Relaxed structures from a DFT study of CNH adsorbed on Al/Ir-terminated IrAl(110)

They can include metastable forms and reference structures, such as a clean host or a free molecule. Learned potentials proposed many of the starting structures, and made any amorphous part.

A slab (Al32CHIr32N), relaxed in rev-vdW-DF2 with the first 32 atoms held:
67
Lattice="10.4141 0 0 -3.4714 9.8185 0 0 0 22.5" pbc="T T F"
Ir 0.868 1.227 6
Al 3.471 1.227 6
Ir 6.075 1.227 6
Al 8.678 1.227 6
Al 0 3.682 6
Ir 2.603 3.682 6
Al 5.207 3.682 6
Ir 7.81 3.682 6
Ir -0.868 6.136 6
Al 1.736 6.136 6
Ir 4.339 6.136 6
Al 6.943 6.136 6
Al -1.736 8.591 6
Ir 0.868 8.591 6
Al 3.471 8.591 6
Ir 6.075 8.591 6
Al 0 0 8.126
Ir 2.603 0 8.126
Al 5.207 0 8.126
Ir 7.81 0 8.126
Ir -0.868 2.455 8.126
Al 1.736 2.455 8.126
Ir 4.339 2.455 8.126
Al 6.943 2.455 8.126
Al -1.736 4.909 8.126
Ir 0.868 4.909 8.126
Al 3.471 4.909 8.126
Ir 6.075 4.909 8.126
Ir -2.603 7.364 8.126
Al 0 7.364 8.126
Ir 2.603 7.364 8.126
Al 5.207 7.364 8.126
Ir 0.919 1.191 10.229
Ir 6.076 1.229 10.2
Ir 2.605 3.685 10.199
Ir 7.814 3.679 10.194
Ir -0.869 6.135 10.2
Ir 4.335 6.139 10.193
Ir 0.817 8.627 10.229
Ir 6.073 8.589 10.199
Al 3.486 1.249 10.292
Al 8.687 1.228 10.272
Al 0.002 3.673 10.272
Al 5.213 3.691 10.267
Al 1.733 6.146 10.272
Al 6.936 6.127 10.267
Al -1.751 8.57 10.292
Al 3.462 8.591 10.272
Ir 7.809 0.001 12.278
Ir -0.859 2.448 12.272
Ir 4.368 2.496 12.281
Ir 0.867 4.911 12.278
Ir 6.074 4.91 12.281
Ir 7.781 7.323 12.281
Ir 2.592 7.372 12.271
Ir 2.602 0.001 12.485
Al 5.239 0.013 12.476
Al 1.736 2.494 12.469
Al 6.967 2.468 12.538
Al 3.474 4.938 12.537
Al 8.674 4.882 12.538
Al -0.002 7.329 12.476
Al 5.181 7.352 12.537
Al 6.906 9.805 12.469
C 2.594 0.007 14.363
N -0.797 9.769 15.556
H 2.182 0.299 16.368

A slab (Al32CHIr32N), relaxed in rev-vdW-DF2 with the first 32 atoms held:
67
Lattice="10.4141 0 0 -3.4714 9.8185 0 0 0 22.5" pbc="T T F"
Ir 0.868 1.227 6
Al 3.471 1.227 6
Ir 6.075 1.227 6
Al 8.678 1.227 6
Al 0 3.682 6
Ir 2.603 3.682 6
Al 5.207 3.682 6
Ir 7.81 3.682 6
Ir -0.868 6.136 6
Al 1.736 6.136 6
Ir 4.339 6.136 6
Al 6.943 6.136 6
Al -1.736 8.591 6
Ir 0.868 8.591 6
Al 3.471 8.591 6
Ir 6.075 8.591 6
Al 0 0 8.126
Ir 2.603 0 8.126
Al 5.207 0 8.126
Ir 7.81 0 8.126
Ir -0.868 2.455 8.126
Al 1.736 2.455 8.126
Ir 4.339 2.455 8.126
Al 6.943 2.455 8.126
Al -1.736 4.909 8.126
Ir 0.868 4.909 8.126
Al 3.471 4.909 8.126
Ir 6.075 4.909 8.126
Ir -2.603 7.364 8.126
Al 0 7.364 8.126
Ir 2.603 7.364 8.126
Al 5.207 7.364 8.126
Ir 0.873 1.227 10.199
Ir 6.059 1.235 10.212
Ir 2.616 3.669 10.213
Ir 7.791 3.7 10.211
Ir -0.873 6.139 10.202
Ir 4.363 6.124 10.211
Ir 0.866 8.595 10.199
Ir 6.079 8.587 10.202
Al 3.466 1.219 10.27
Al 8.685 1.224 10.278
Al -0.003 3.682 10.259
Al 5.202 3.675 10.288
Al 1.731 6.141 10.278
Al 6.952 6.149 10.272
Al -1.735 8.593 10.277
Al 3.473 8.588 10.259
Ir 2.615 0.017 12.283
Ir -0.838 2.468 12.272
Ir 0.832 4.898 12.274
Ir 2.606 7.396 12.272
Ir 7.805 7.356 12.285
Ir 4.34 9.781 12.274
Ir 4.377 2.508 12.395
Ir 6.014 4.823 12.392
Al -0.003 0.009 12.517
Al 5.206 0.017 12.55
Al 7.038 2.381 12.452
Al 1.752 2.459 12.55
Al 8.647 4.901 12.549
Al 3.37 4.974 12.453
Al 5.209 7.332 12.549
Al 0.009 7.364 12.517
C 5.235 3.718 13.923
N 5.236 3.714 15.16
H 4.738 3.009 15.712

A slab (Al32CHIr32N), relaxed in rev-vdW-DF2 with the first 32 atoms held:
67
Lattice="10.4141 0 0 -3.4714 9.8185 0 0 0 22.5" pbc="T T F"
Ir 0.868 1.227 6
Al 3.471 1.227 6
Ir 6.075 1.227 6
Al 8.678 1.227 6
Al 0 3.682 6
Ir 2.603 3.682 6
Al 5.207 3.682 6
Ir 7.81 3.682 6
Ir -0.868 6.136 6
Al 1.736 6.136 6
Ir 4.339 6.136 6
Al 6.943 6.136 6
Al -1.736 8.591 6
Ir 0.868 8.591 6
Al 3.471 8.591 6
Ir 6.075 8.591 6
Al 0 0 8.126
Ir 2.603 0 8.126
Al 5.207 0 8.126
Ir 7.81 0 8.126
Ir -0.868 2.455 8.126
Al 1.736 2.455 8.126
Ir 4.339 2.455 8.126
Al 6.943 2.455 8.126
Al -1.736 4.909 8.126
Ir 0.868 4.909 8.126
Al 3.471 4.909 8.126
Ir 6.075 4.909 8.126
Ir -2.603 7.364 8.126
Al 0 7.364 8.126
Ir 2.603 7.364 8.126
Al 5.207 7.364 8.126
Ir 6.073 1.225 10.199
Ir 0.817 1.263 10.229
Ir 7.862 3.645 10.229
Ir 2.605 3.684 10.2
Ir -0.867 6.139 10.2
Ir 4.343 6.134 10.194
Ir 0.864 8.594 10.193
Ir 6.073 8.589 10.2
Al 3.462 1.227 10.272
Al 8.663 1.205 10.291
Al 0.015 3.703 10.292
Al 5.216 3.683 10.272
Al 1.742 6.146 10.267
Al 6.945 6.127 10.272
Al -1.738 8.6 10.272
Al 3.465 8.581 10.267
Ir 2.592 0.008 12.271
Ir 4.338 2.455 12.278
Ir 0.896 4.95 12.281
Ir 6.084 4.902 12.273
Ir -2.604 7.364 12.278
Ir 2.603 7.364 12.281
Ir 4.309 9.777 12.28
Al 6.906 2.441 12.47
Al 1.767 2.467 12.476
Ir 9.543 2.453 12.484
Al -1.735 4.946 12.471
Al 3.496 4.922 12.538
Al 5.203 7.336 12.538
Al 0.003 7.391 12.537
Al 1.71 9.806 12.537
Al 6.941 9.782 12.474
C 9.54 2.437 14.363
N -0.791 2.362 15.555
H 9.131 2.692 16.374
